Relaxed structures from a DFT study of the coincidence interface of B20 CoSi(001) with Ru(0001)

They can include metastable forms and reference structures, such as a clean host or a free molecule. Learned potentials proposed many of the starting structures, and made any amorphous part.

A slab (Co38Ru60Si38), relaxed in r2SCAN with the first 15 atoms held:
136
Lattice="8.7644 4.3822 0 -4.3822 8.7644 0 0 0 28.8273" pbc="T T F"
Ru 0 0 22.827
Ru 2.045 1.753 22.827
Ru -0.584 2.629 22.827
Ru 4.09 3.506 22.827
Ru 1.461 4.382 22.827
Ru -1.169 5.259 22.827
Ru 6.135 5.259 22.827
Ru 3.506 6.135 22.827
Ru 0.876 7.012 22.827
Ru -1.753 7.888 22.827
Ru 5.551 7.888 22.827
Ru 2.921 8.764 22.827
Ru 0.292 9.641 22.827
Ru 4.967 10.517 22.827
Ru 2.337 11.394 22.827
Si -0.631 1.395 7.596
Co 4.574 3.58 7.631
Si -0.633 5.78 7.593
Si 3.762 5.79 7.581
Co 0.182 7.968 7.646
Co 4.569 7.976 7.647
Si -0.62 10.162 7.59
Si 3.756 10.159 7.62
Co 0.183 3.58 7.652
Co 4.566 12.339 7.66
Si 2.376 3.521 8.175
Si 6.755 3.521 8.205
Si -2.01 7.9 8.197
Si 2.375 7.914 8.204
Si 6.754 7.909 8.201
Co 1.528 1.363 8.414
Co -2.853 5.756 8.447
Co 1.523 5.754 8.401
Co 5.909 5.754 8.423
Co 1.532 10.131 8.44
Si 0.149 2.667 9.729
Si 4.548 2.678 9.728
Co -0.747 4.843 9.719
Co 3.683 4.831 9.689
Co 8.026 4.835 9.721
Si 0.144 7.06 9.732
Si 4.563 7.089 9.733
Co -0.735 9.219 9.716
Si 4.537 11.439 9.748
Co 3.659 9.228 9.761
Si 1.535 4.836 10.465
Si 5.903 4.862 10.523
Co 2.425 7.025 10.52
Si -2.862 9.228 10.51
Si 1.509 9.254 10.548
Co 2.405 2.623 10.556
Co -1.977 7.01 10.623
Co 6.78 7.007 10.573
Si 5.89 9.27 10.568
Co 2.413 11.375 10.614
Co 0.18 3.589 11.835
Co 4.623 3.532 11.889
Si 3.739 5.707 11.874
Co 0.146 7.969 11.856
Co 4.589 12.33 11.867
Si -0.644 5.741 12.038
Co 4.584 7.978 11.963
Si -0.722 10.086 11.974
Si 8.06 5.721 12.078
Si 3.704 10.133 12.132
Co 1.519 5.756 12.591
Si 2.309 7.863 12.594
Co 1.435 1.4 12.662
Si 2.377 3.549 12.657
Si 6.784 3.6 12.68
Si 6.764 7.944 12.665
Co -2.789 5.761 12.839
Co 5.842 5.825 12.755
Co 1.397 10.102 12.81
Si -2.105 7.939 12.857
Co 3.743 4.857 13.998
Co -0.811 2.484 14.244
Co -0.415 6.823 14.192
Co 3.311 9.042 14.189
Co -0.985 9.357 14.204
Si 4.442 7.101 14.32
Co 4.393 13.1 14.336
Si 4.605 2.72 14.398
Co 1.058 4.061 14.387
Si -1.259 4.808 14.613
Co 2.537 11.395 14.626
Si 6.418 5.015 14.722
Si 1.907 6.099 14.699
Si 1.104 8.708 14.65
Si 4.862 10.784 14.685
Si 1.582 1.827 14.784
Ru -2.174 6.396 16.435
Ru 3.583 1.983 16.502
Ru 5.608 3.708 16.545
Ru 2.934 4.606 16.529
Ru 0.348 5.501 16.508
Ru 5.024 6.371 16.492
Ru 2.478 7.348 16.516
Ru -0.26 8.156 16.538
Ru -2.821 8.966 16.543
Ru 4.494 8.995 16.53
Ru -1.695 3.663 16.605
Ru 7.768 5.523 16.571
Ru 1.89 9.907 16.586
Ru 3.88 11.711 16.626
Ru 0.874 2.944 16.66
Ru 4.059 3.509 18.636
Ru -1.189 5.242 18.642
Ru 3.494 6.109 18.621
Ru 0.873 7.006 18.638
Ru -1.748 7.863 18.648
Ru 5.529 7.865 18.649
Ru 4.985 10.49 18.636
Ru 2.043 1.729 18.671
Ru -0.62 2.611 18.738
Ru 1.457 4.379 18.694
Ru 6.138 5.231 18.661
Ru -4.36 8.755 18.707
Ru 2.951 8.781 18.68
Ru 0.282 9.64 18.651
Ru 2.316 11.396 18.703
Ru 3.596 2.028 20.781
Ru 0.972 2.897 20.796
Ru -1.681 3.785 20.798
Ru 5.62 3.781 20.789
Ru 3.016 4.658 20.791
Ru 0.371 5.54 20.778
Ru 7.678 5.522 20.805
Ru -2.244 6.404 20.774
Ru 5.049 6.4 20.774
Ru 2.432 7.282 20.766
Ru -0.202 8.16 20.776
Ru -2.814 9.028 20.792
Ru 4.485 9.033 20.797
Ru 1.837 9.908 20.786
Ru 3.9 11.657 20.792

A slab (Co40Ru60Si40), relaxed in r2SCAN with the first 15 atoms held:
140
Lattice="8.7644 4.3822 0 -4.3822 8.7644 0 0 0 28.8273" pbc="T T F"
Ru 0 0 22.827
Ru 2.045 1.753 22.827
Ru -0.584 2.629 22.827
Ru 4.09 3.506 22.827
Ru 1.461 4.382 22.827
Ru -1.169 5.259 22.827
Ru 6.135 5.259 22.827
Ru 3.506 6.135 22.827
Ru 0.876 7.012 22.827
Ru -1.753 7.888 22.827
Ru 5.551 7.888 22.827
Ru 2.921 8.764 22.827
Ru 0.292 9.641 22.827
Ru 4.967 10.517 22.827
Ru 2.337 11.394 22.827
Si 1.878 2.228 7.261
Co -1.699 4.408 7.307
Co 2.686 4.409 7.314
Co 7.067 4.409 7.307
Si -2.507 6.608 7.256
Si 1.877 6.605 7.265
Si 6.257 6.606 7.261
Co -1.695 8.793 7.301
Co 2.686 8.79 7.304
Si 1.877 10.99 7.259
Si 0.49 4.347 7.874
Si 4.874 4.348 7.871
Si -3.891 8.732 7.861
Si 0.492 8.73 7.868
Si 4.871 8.727 7.873
Co -0.353 2.197 8.095
Co 4.031 2.198 8.098
Co -0.353 6.575 8.094
Co 4.03 6.575 8.104
Co 4.03 10.961 8.095
Co 1.779 1.284 9.377
Si -1.724 3.506 9.393
Si 2.666 3.509 9.403
Co -2.607 5.665 9.381
Co 1.782 5.663 9.39
Co 6.159 5.665 9.385
Si -1.716 7.895 9.384
Si 2.667 7.891 9.392
Co 1.782 10.049 9.381
Si 2.661 12.278 9.395
Si -0.352 1.31 10.198
Si -0.357 5.689 10.198
Si 4.029 5.678 10.21
Si -0.344 10.072 10.197
Si 4.029 10.079 10.203
Co 0.535 3.45 10.266
Co 4.911 3.454 10.275
Co -3.851 7.843 10.252
Co 0.541 7.825 10.255
Co 4.915 7.82 10.273
Co -1.673 4.371 11.529
Co 7.104 4.389 11.533
Co -1.653 8.772 11.51
Co 2.724 8.76 11.529
Si 1.851 2.134 11.62
Co 2.733 4.367 11.56
Si -2.55 6.546 11.597
Si 1.842 6.515 11.637
Si 6.218 6.492 11.643
Si 1.847 10.922 11.606
Co -0.39 2.169 12.45
Si 4.873 4.299 12.45
Si 0.481 4.353 12.372
Co -0.43 6.573 12.426
Si -3.906 8.721 12.385
Si 0.474 8.69 12.379
Si 4.836 8.708 12.384
Co 3.967 2.152 12.468
Co 3.991 6.537 12.45
Co 3.949 10.977 12.45
Co -2.623 5.628 13.659
Co 1.844 9.99 13.681
Co 1.9 1.18 13.759
Si -1.728 3.457 13.816
Co 1.829 5.597 13.759
Co 6.222 5.56 13.844
Si 2.756 7.888 13.891
Si 2.646 3.433 14.018
Si -1.622 7.824 14.154
Si 2.691 12.202 14.244
Co 0.44 3.536 14.51
Si -0.538 5.602 14.498
Co 0.635 7.711 14.49
Co -3.797 7.816 14.465
Co 4.944 7.829 14.548
Si -0.193 1.273 14.569
Co 4.832 3.328 14.557
Si 4.038 5.686 14.578
Si -0.232 9.861 14.582
Si 4.011 10.057 14.604
Ru -1.68 3.765 16.35
Ru 3.016 4.579 16.366
Ru -2.286 6.43 16.366
Ru 2.424 7.29 16.442
Ru 1.861 9.901 16.443
Ru 0.495 5.524 16.531
Ru -2.859 9.024 16.503
Ru 3.537 2.046 16.612
Ru 0.992 2.82 16.649
Ru 7.593 5.527 16.641
Ru 5.125 6.396 16.626
Ru -0.252 8.177 16.632
Ru 3.861 11.667 16.597
Ru 5.704 3.803 16.662
Ru 4.492 9.005 16.665
Ru -0.601 2.643 18.635
Ru -1.178 5.246 18.575
Ru 3.481 6.122 18.622
Ru 0.878 7.006 18.644
Ru -1.799 7.861 18.637
Ru 2.895 8.737 18.61
Ru 0.288 9.647 18.644
Ru 2.055 1.721 18.724
Ru 4.094 3.513 18.67
Ru 1.485 4.363 18.655
Ru 5.583 7.876 18.712
Ru 4.976 10.52 18.665
Ru 2.32 11.36 18.669
Ru 4.384 13.139 18.669
Ru 6.116 5.255 18.774
Ru 3.604 2.027 20.79
Ru 0.957 2.904 20.79
Ru -1.648 3.791 20.777
Ru 5.641 3.759 20.81
Ru 3.012 4.66 20.775
Ru 0.375 5.53 20.766
Ru 7.698 5.541 20.793
Ru -2.235 6.396 20.777
Ru 5.034 6.414 20.801
Ru 2.428 7.279 20.772
Ru -0.209 8.161 20.778
Ru -2.832 9.019 20.791
Ru 4.465 9.041 20.782
Ru 1.845 9.898 20.789
Ru 3.888 11.664 20.777

A slab (Co48Ru60Si48), relaxed in r2SCAN with the first 15 atoms held:
156
Lattice="8.7644 4.3822 0 -4.3822 8.7644 0 0 0 28.8273" pbc="T T F"
Ru 0 0 22.827
Ru 2.045 1.753 22.827
Ru -0.584 2.629 22.827
Ru 4.09 3.506 22.827
Ru 1.461 4.382 22.827
Ru -1.169 5.259 22.827
Ru 6.135 5.259 22.827
Ru 3.506 6.135 22.827
Ru 0.876 7.012 22.827
Ru -1.753 7.888 22.827
Ru 5.551 7.888 22.827
Ru 2.921 8.764 22.827
Ru 0.292 9.641 22.827
Ru 4.967 10.517 22.827
Ru 2.337 11.394 22.827
Si 0.861 2.674 5.295
Si 5.24 2.673 5.299
Co 1.668 4.857 5.34
Co 6.047 4.854 5.348
Si -3.526 7.053 5.289
Si 0.86 7.055 5.296
Si 5.238 7.051 5.296
Co -2.715 9.239 5.335
Co 1.666 9.239 5.343
Co 6.047 9.234 5.338
Si -0.527 4.792 5.905
Si 3.854 4.796 5.914
Si 8.237 4.793 5.903
Si -0.528 9.179 5.905
Si 3.852 9.175 5.904
Co 3.014 2.644 6.135
Co -1.371 7.021 6.124
Co 3.011 7.023 6.138
Co 7.394 7.021 6.128
Co 3.009 11.406 6.131
Co 0.771 1.73 7.416
Si 1.653 3.96 7.43
Si 6.025 3.957 7.437
Co 0.772 6.111 7.42
Co 5.144 6.111 7.427
Si -2.735 8.338 7.418
Si 1.648 8.344 7.43
Si 6.024 8.333 7.423
Co 0.764 10.497 7.424
Co 5.143 10.488 7.411
Si 3.018 1.759 8.24
Si -1.366 6.129 8.221
Si 3.011 6.139 8.248
Si 7.396 6.131 8.23
Si 3.009 10.516 8.237
Co -0.478 3.894 8.286
Co 3.898 3.901 8.316
Co -0.484 8.288 8.284
Co 3.891 8.278 8.305
Co 3.894 12.665 8.284
Si 0.856 2.586 9.638
Co 1.722 4.814 9.591
Co 6.08 4.823 9.587
Si 0.828 6.981 9.633
Co -2.67 9.198 9.562
Co 1.693 9.208 9.578
Co 6.091 9.189 9.561
Si 5.202 11.344 9.614
Si 5.203 6.968 9.655
Si 0.83 11.35 9.67
Si -0.538 4.739 10.423
Si 8.234 4.759 10.424
Co -1.424 6.997 10.442
Si -0.537 9.159 10.428
Co 2.997 2.64 10.512
Si 3.848 4.775 10.465
Co 2.938 7.046 10.512
Co 7.372 6.994 10.455
Si 3.804 9.134 10.455
Co 2.958 11.39 10.478
Co 0.826 1.682 11.741
Co 0.763 6.043 11.712
Co 5.149 10.404 11.685
Co 5.16 6.072 11.773
Co 0.814 10.437 11.815
Si -2.746 8.306 11.873
Si 6.08 8.299 11.864
Si 1.686 3.9 11.958
Si 6.046 3.919 11.955
Si 1.658 8.309 12.125
Si -1.401 6.047 12.544
Co -0.563 8.211 12.541
Si 3.051 1.604 12.645
Si 7.404 6.034 12.561
Si 2.862 6.065 12.551
Co 3.863 12.649 12.604
Co -0.488 3.846 12.669
Co 3.938 8.276 12.75
Si 3.023 10.471 12.666
Co 3.908 3.98 12.788
Co -3.003 7.076 13.854
Co 1.683 2.797 14.008
Co 6.091 7.278 13.976
Co 1.043 6.977 14.176
Co 1.915 11.743 14.216
Co 0.446 9.55 14.329
Si 5.046 9.424 14.421
Si 5.656 5.125 14.525
Co 3.748 6.34 14.485
Si 1.102 4.81 14.649
Co -1.234 5.29 14.62
Si 3.88 2.815 14.719
Si -1.12 7.867 14.711
Si 2.693 8.517 14.652
Si 4.247 12.949 14.736
Si -0.56 2.872 14.753
Ru 3.436 10.278 16.223
Ru 0.506 1.484 16.398
Ru 2.43 3.267 16.541
Ru 7.093 4.102 16.519
Ru -3.196 7.602 16.482
Ru -1.218 9.44 16.541
Ru 0.868 11.06 16.549
Ru 4.503 5.004 16.605
Ru 2.013 5.927 16.553
Ru 6.596 6.723 16.562
Ru 4.062 7.617 16.594
Ru 1.285 8.483 16.555
Ru 6.047 9.347 16.611
Ru -0.121 4.175 16.698
Ru -0.625 6.703 16.66
Ru 0 0.005 18.597
Ru 2.02 1.77 18.629
Ru 2.916 8.812 18.606
Ru 4.951 10.54 18.593
Ru -0.576 2.6 18.669
Ru 4.083 3.499 18.669
Ru 1.492 4.417 18.697
Ru 6.13 5.261 18.665
Ru 3.514 6.157 18.699
Ru 0.911 7.023 18.709
Ru -1.744 7.92 18.657
Ru 5.569 7.893 18.682
Ru 0.296 9.65 18.681
Ru 2.371 11.397 18.661
Ru -1.19 5.278 18.761
Ru 0.498 1.466 20.765
Ru 2.531 3.228 20.789
Ru -0.078 4.096 20.788
Ru 7.226 4.11 20.776
Ru 4.581 4.983 20.786
Ru 1.965 5.863 20.806
Ru 6.639 6.732 20.8
Ru -0.674 6.759 20.798
Ru -3.312 7.618 20.774
Ru 3.996 7.636 20.78
Ru 1.385 8.504 20.797
Ru -1.275 9.381 20.785
Ru 6.015 9.381 20.797
Ru 3.425 10.248 20.771
Ru 0.799 11.121 20.782

A slab (Co49Ru60Si49), relaxed in r2SCAN with the first 15 atoms held:
158
Lattice="8.7644 4.3822 0 -4.3822 8.7644 0 0 0 28.8273" pbc="T T F"
Ru 0 0 22.827
Ru 2.045 1.753 22.827
Ru -0.584 2.629 22.827
Ru 4.09 3.506 22.827
Ru 1.461 4.382 22.827
Ru -1.169 5.259 22.827
Ru 6.135 5.259 22.827
Ru 3.506 6.135 22.827
Ru 0.876 7.012 22.827
Ru -1.753 7.888 22.827
Ru 5.551 7.888 22.827
Ru 2.921 8.764 22.827
Ru 0.292 9.641 22.827
Ru 4.967 10.517 22.827
Ru 2.337 11.394 22.827
Si 0.699 2.694 5.199
Si 5.078 2.696 5.199
Co 1.507 4.878 5.242
Co 5.885 4.877 5.249
Si 0.699 7.077 5.196
Si 5.077 7.073 5.199
Co -2.876 9.26 5.239
Co 1.506 9.262 5.242
Co 5.887 9.256 5.24
Si 5.078 11.457 5.191
Si -0.688 4.814 5.806
Si 3.692 4.818 5.815
Si 8.076 4.817 5.808
Si -0.688 9.201 5.806
Si 3.692 9.199 5.804
Co 2.852 2.666 6.037
Co -1.531 7.044 6.027
Co 2.852 7.046 6.038
Co 7.233 7.043 6.032
Co 2.849 11.43 6.034
Co 0.609 1.751 7.323
Si 1.49 3.981 7.332
Si 5.864 3.981 7.337
Co 0.612 6.134 7.321
Co 4.983 6.134 7.331
Si -2.895 8.361 7.322
Si 1.488 8.366 7.328
Si 5.864 8.357 7.327
Co 0.604 10.52 7.325
Co 4.986 10.509 7.314
Si 2.855 1.781 8.143
Si -1.525 6.149 8.122
Si 2.85 6.163 8.15
Si 7.234 6.154 8.136
Si 2.851 10.54 8.135
Co -0.641 3.914 8.191
Co 3.733 3.926 8.216
Co -0.644 8.313 8.182
Co 3.729 8.302 8.207
Co 3.736 12.693 8.193
Si 0.686 2.608 9.547
Co 1.553 4.837 9.49
Co 5.907 4.848 9.49
Si 0.679 7.007 9.53
Co -2.837 9.221 9.473
Co 1.544 9.229 9.473
Co 5.927 9.211 9.469
Si 5.044 11.359 9.515
Si 5.044 2.602 9.557
Si 5.04 7 9.553
Si -0.699 4.765 10.325
Si 8.063 4.797 10.331
Co -1.568 7.011 10.332
Si -0.695 9.165 10.329
Co 2.823 2.65 10.417
Si 3.668 4.802 10.364
Co 7.198 7.025 10.367
Co 2.786 7.083 10.427
Si 3.66 9.165 10.361
Co 2.809 11.412 10.369
Co 0.611 6.077 11.611
Co 5.003 10.441 11.615
Co 0.66 1.688 11.681
Si 5.868 3.967 11.747
Co 4.972 6.117 11.688
Si -2.893 8.312 11.704
Co 0.639 10.434 11.685
Si 1.505 3.938 11.85
Si 5.906 8.33 11.802
Si 1.485 8.311 12.04
Si -1.536 6.051 12.444
Si 2.708 6.102 12.48
Si 7.207 6.124 12.479
Co -0.733 8.236 12.482
Si 2.801 10.458 12.505
Co 3.704 12.705 12.533
Si 2.924 1.631 12.566
Co -0.661 3.901 12.586
Co 3.707 3.974 12.627
Co 3.77 8.351 12.712
Co -2.991 7.242 13.736
Co 5.964 3.062 13.843
Co 1.576 2.816 13.911
Si 5.109 5.186 14.034
Co 5.877 7.403 13.975
Si 0.772 0.661 14.072
Co 0.969 7.007 14.095
Co 0.427 9.56 14.272
Si 5.011 9.554 14.392
Co 3.412 6.448 14.516
Si 1.102 4.859 14.637
Co 7.251 5.236 14.568
Co -1.27 5.384 14.573
Si 2.617 8.653 14.64
Si 3.8 2.802 14.667
Si -0.695 3.001 14.684
Si -1.132 7.917 14.707
Si 3.688 11.803 14.679
Ru 0.521 1.503 16.307
Ru 3.467 10.205 16.429
Ru 2.424 3.277 16.523
Ru 4.564 4.997 16.475
Ru -3.258 7.634 16.457
Ru 1.263 8.5 16.547
Ru -1.202 9.463 16.537
Ru 0.876 11.076 16.53
Ru 1.983 5.938 16.578
Ru -0.628 6.713 16.643
Ru 6.608 6.7 16.588
Ru 4.085 7.602 16.577
Ru 6.062 9.331 16.588
Ru 7.204 4.102 16.687
Ru -0.128 4.189 16.658
Ru 0.037 0.021 18.62
Ru 2.019 1.781 18.619
Ru 4.096 3.516 18.618
Ru -1.755 7.922 18.644
Ru 2.919 8.768 18.648
Ru 4.982 10.535 18.601
Ru -0.579 2.611 18.671
Ru 1.48 4.413 18.688
Ru -1.19 5.277 18.741
Ru 6.108 5.26 18.691
Ru 3.537 6.13 18.657
Ru 0.895 7.027 18.711
Ru 5.555 7.902 18.702
Ru 0.293 9.664 18.673
Ru 2.356 11.362 18.684
Ru 0.505 1.476 20.772
Ru 2.54 3.229 20.784
Ru -0.08 4.099 20.788
Ru 7.227 4.107 20.78
Ru 4.571 4.976 20.785
Ru 1.972 5.864 20.798
Ru 6.637 6.736 20.8
Ru -0.681 6.756 20.796
Ru -3.307 7.621 20.777
Ru 3.996 7.614 20.782
Ru 1.377 8.506 20.791
Ru -1.275 9.38 20.782
Ru 6.025 9.383 20.8
Ru 3.433 10.236 20.772
Ru 0.788 11.125 20.781

A slab (Co50Ru60Si50), relaxed in r2SCAN with the first 15 atoms held:
160
Lattice="8.7644 4.3822 0 -4.3822 8.7644 0 0 0 28.8273" pbc="T T F"
Ru 0 0 22.827
Ru 2.045 1.753 22.827
Ru -0.584 2.629 22.827
Ru 4.09 3.506 22.827
Ru 1.461 4.382 22.827
Ru -1.169 5.259 22.827
Ru 6.135 5.259 22.827
Ru 3.506 6.135 22.827
Ru 0.876 7.012 22.827
Ru -1.753 7.888 22.827
Ru 5.551 7.888 22.827
Ru 2.921 8.764 22.827
Ru 0.292 9.641 22.827
Ru 4.967 10.517 22.827
Ru 2.337 11.394 22.827
Co 1.212 0.625 5.102
Si 0.402 2.823 5.06
Si 4.783 2.822 5.059
Co 1.21 5.007 5.109
Co 5.59 5.007 5.107
Si 0.404 7.204 5.064
Si 4.784 7.204 5.062
Co 1.211 9.387 5.107
Co 5.593 9.386 5.104
Si 4.786 11.587 5.055
Si -0.983 4.946 5.675
Si 3.398 4.947 5.674
Si 7.781 4.947 5.667
Si -0.983 9.328 5.67
Si 3.399 9.327 5.666
Co 2.555 2.793 5.899
Co -1.824 7.173 5.897
Co 2.558 7.174 5.901
Co 6.938 7.176 5.897
Co 2.555 11.557 5.893
Co 0.312 1.881 7.186
Si 1.191 4.11 7.197
Si 5.573 4.109 7.191
Co 0.317 6.263 7.194
Co 4.691 6.264 7.193
Si -3.187 8.492 7.186
Si 1.193 8.49 7.196
Si 5.572 8.49 7.194
Co 0.313 10.642 7.185
Co 4.698 10.642 7.179
Si 2.559 1.901 7.999
Co 7.826 4.061 8.048
Si -1.819 6.284 7.999
Si 2.557 6.289 8.011
Si 6.937 6.291 8
Si 2.56 10.663 7.987
Co -0.944 4.053 8.067
Co 3.44 4.053 8.062
Co -0.937 8.435 8.058
Co 3.437 8.431 8.063
Co 5.616 4.977 9.341
Co 5.633 9.349 9.347
Co -3.141 9.35 9.341
Si 0.372 2.741 9.399
Si 4.743 2.725 9.397
Co 1.25 4.97 9.357
Si 0.385 7.128 9.413
Si 4.749 7.131 9.414
Co 1.257 9.346 9.351
Si 4.761 11.499 9.38
Co 2.509 2.765 10.249
Si -1.001 4.917 10.216
Si 3.385 4.918 10.192
Si 7.759 4.939 10.18
Co -1.86 7.155 10.236
Si -1.001 9.292 10.197
Si 3.388 9.292 10.209
Co 2.519 11.557 10.193
Co 2.515 7.195 10.298
Co 6.885 7.179 10.259
Co 0.307 1.829 11.537
Co 0.328 6.216 11.532
Co 0.314 10.564 11.522
Co 4.703 10.592 11.497
Si 5.593 4.065 11.599
Co 4.678 6.227 11.561
Si -3.197 8.448 11.609
Si 1.193 4.065 11.661
Si 5.572 8.475 11.711
Si 1.189 8.457 11.783
Si 2.518 10.623 12.261
Si 2.55 1.799 12.415
Co 3.45 3.987 12.379
Co 7.77 4.064 12.413
Si -1.861 6.208 12.372
Si 2.495 6.157 12.366
Si 6.87 6.248 12.368
Co -1.029 8.416 12.425
Co -0.979 4.081 12.483
Co 3.417 8.54 12.67
Co 1.139 3.096 13.742
Co 5.761 3.063 13.741
Co -3.239 7.435 13.701
Si 0.17 1.001 13.81
Si 4.745 5.247 13.801
Co 1.222 7.356 13.839
Co 5.529 7.479 13.848
Si 0.379 5.266 14.147
Co 0.124 9.64 14.262
Si 4.753 9.681 14.361
Si 3.579 2.922 14.5
Co 2.588 5.042 14.47
Si 2.248 9.577 14.49
Si -1.047 3.083 14.604
Co 6.814 5.327 14.553
Co -1.774 5.379 14.556
Si 3.327 7.145 14.599
Si -1.123 7.714 14.593
Co -2.249 9.724 14.579
Si 3.472 11.956 14.642
Ru 0.412 1.475 16.425
Ru 4.587 4.999 16.361
Ru -3.287 7.652 16.445
Ru 3.455 10.238 16.435
Ru 0.787 11.105 16.447
Ru 2.44 3.228 16.498
Ru -0.114 4.179 16.464
Ru 1.327 8.493 16.486
Ru 1.966 5.898 16.611
Ru -0.622 6.696 16.604
Ru 6.573 6.732 16.641
Ru -1.157 9.337 16.62
Ru 7.179 4.134 16.689
Ru 4.084 7.654 16.668
Ru 5.993 9.356 16.668
Ru 0.029 0.021 18.61
Ru 2.03 1.757 18.624
Ru -0.566 2.633 18.638
Ru 4.09 3.519 18.563
Ru 3.52 6.121 18.641
Ru -1.747 7.882 18.643
Ru 1.455 4.391 18.654
Ru -1.167 5.253 18.694
Ru 6.098 5.272 18.727
Ru 0.884 7.045 18.7
Ru 2.907 8.787 18.653
Ru 0.342 9.661 18.68
Ru 4.968 10.552 18.655
Ru 2.328 11.386 18.666
Ru 5.571 7.898 18.774
Ru 0.499 1.482 20.77
Ru 2.544 3.232 20.767
Ru -0.081 4.102 20.781
Ru 7.226 4.103 20.782
Ru 4.563 4.974 20.777
Ru 1.961 5.86 20.787
Ru -0.678 6.742 20.789
Ru 6.649 6.733 20.806
Ru -3.308 7.628 20.786
Ru 3.983 7.614 20.79
Ru 1.379 8.503 20.795
Ru -1.261 9.37 20.772
Ru 6.042 9.392 20.811
Ru 3.417 10.246 20.776
Ru 0.778 11.137 20.786

A slab (Co41Ru60Si41), relaxed in r2SCAN with the first 15 atoms held:
142
Lattice="8.7644 4.3822 0 -4.3822 8.7644 0 0 0 28.8273" pbc="T T F"
Ru 0 0 22.827
Ru 2.045 1.753 22.827
Ru -0.584 2.629 22.827
Ru 4.09 3.506 22.827
Ru 1.461 4.382 22.827
Ru -1.169 5.259 22.827
Ru 6.135 5.259 22.827
Ru 3.506 6.135 22.827
Ru 0.876 7.012 22.827
Ru -1.753 7.888 22.827
Ru 5.551 7.888 22.827
Ru 2.921 8.764 22.827
Ru 0.292 9.641 22.827
Ru 4.967 10.517 22.827
Ru 2.337 11.394 22.827
Si -1.036 2.688 7.019
Si 3.349 2.709 7.018
Co -0.226 4.881 7.034
Si -1.032 7.099 6.967
Si 3.361 7.084 7.018
Co -0.224 9.283 7.039
Si 3.34 11.454 7.031
Co -0.231 0.499 7.079
Co 4.161 4.883 7.071
Co 4.157 9.258 7.08
Si 1.962 4.824 7.622
Si -2.419 9.207 7.615
Si 1.962 9.211 7.633
Si 6.343 9.193 7.598
Si 6.344 4.82 7.652
Co -3.269 7.053 7.844
Co 1.124 7.058 7.822
Co 1.122 2.669 7.867
Co 5.504 7.048 7.878
Co 1.12 11.432 7.867
Co 3.25 1.763 9.138
Si -0.265 3.984 9.111
Co 3.267 6.138 9.136
Co -1.164 6.156 9.069
Si -0.237 8.392 9.108
Si 4.124 3.979 9.159
Co 7.629 6.147 9.167
Si 4.14 8.359 9.179
Co 3.254 10.506 9.162
Si 4.126 12.74 9.154
Si 1.162 6.181 9.909
Si 1.129 1.786 9.993
Co 1.999 3.92 10.049
Co 6.392 3.903 10.026
Si 5.502 6.149 9.991
Co -2.405 8.324 9.977
Co 2.012 8.305 10.043
Co 6.385 8.29 10.036
Si 5.494 10.531 9.975
Si 1.122 10.552 9.98
Co -0.199 4.975 11.119
Si -1.036 7.073 11.189
Co -0.18 0.435 11.283
Co 4.173 4.836 11.277
Co -0.172 9.237 11.279
Co 4.194 9.194 11.349
Si -1.043 2.61 11.425
Si 3.314 2.625 11.409
Si 3.281 6.929 11.42
Si 3.301 11.349 11.417
Si 6.281 4.72 12.156
Co -3.351 7.031 12.247
Co 1.083 7.052 12.204
Si -2.409 9.114 12.183
Si 6.322 9.097 12.219
Si 1.944 9.185 12.193
Co 1.054 11.398 12.25
Co 1.139 2.493 12.265
Si 1.789 4.725 12.265
Co 5.385 6.936 12.286
Co -0.47 4.006 13.213
Co -1.151 6.314 13.205
Co 7.685 5.907 13.441
Co 3.347 1.685 13.503
Co 3.263 10.438 13.543
Co 3.233 5.932 13.587
Si -0.175 8.373 13.638
Si 4.037 8.248 13.702
Si 4.25 12.664 13.836
Co 6.463 3.817 14.341
Si 4.062 3.806 14.357
Co 1.788 3.886 14.436
Si 5.493 5.823 14.357
Si 1.098 6.193 14.399
Co 6.12 8.019 14.417
Co -2.27 8.158 14.409
Co 1.937 8.328 14.436
Si 1.06 10.497 14.449
Si 5.398 10.462 14.404
Si 1.383 1.552 14.525
Si -0.518 2.892 15.036
Si -1.099 5.244 15.027
Ru 4.458 9.013 16.195
Ru 3.605 2.002 16.374
Ru -0.218 8.152 16.389
Ru 3.827 11.662 16.376
Ru 3.024 4.663 16.535
Ru 7.626 5.441 16.452
Ru 5.599 3.78 16.58
Ru 0.524 5.478 16.602
Ru -2.316 6.486 16.574
Ru 5.01 6.467 16.572
Ru 2.444 7.244 16.591
Ru -2.834 9.033 16.639
Ru 1.876 9.859 16.564
Ru 1.077 2.868 16.678
Ru -1.761 3.795 16.766
Ru 4.06 3.477 18.635
Ru 6.121 5.266 18.613
Ru 0.857 7.022 18.627
Ru 0.281 9.618 18.568
Ru 4.916 10.488 18.622
Ru 2.334 11.386 18.622
Ru 4.35 13.116 18.599
Ru 2.073 1.721 18.707
Ru -0.57 2.582 18.706
Ru 1.494 4.358 18.735
Ru -1.159 5.287 18.724
Ru 3.507 6.114 18.701
Ru -1.73 7.886 18.685
Ru 5.482 7.896 18.743
Ru 2.95 8.747 18.667
Ru 3.618 2.011 20.786
Ru 0.97 2.892 20.805
Ru -1.666 3.774 20.799
Ru 5.636 3.778 20.759
Ru 3.029 4.64 20.794
Ru 0.394 5.543 20.8
Ru 7.679 5.507 20.781
Ru -2.266 6.414 20.787
Ru 5.059 6.398 20.797
Ru 2.419 7.286 20.785
Ru -0.193 8.163 20.787
Ru -2.843 9.029 20.792
Ru 4.46 9.056 20.789
Ru 1.836 9.912 20.763
Ru 3.884 11.661 20.764
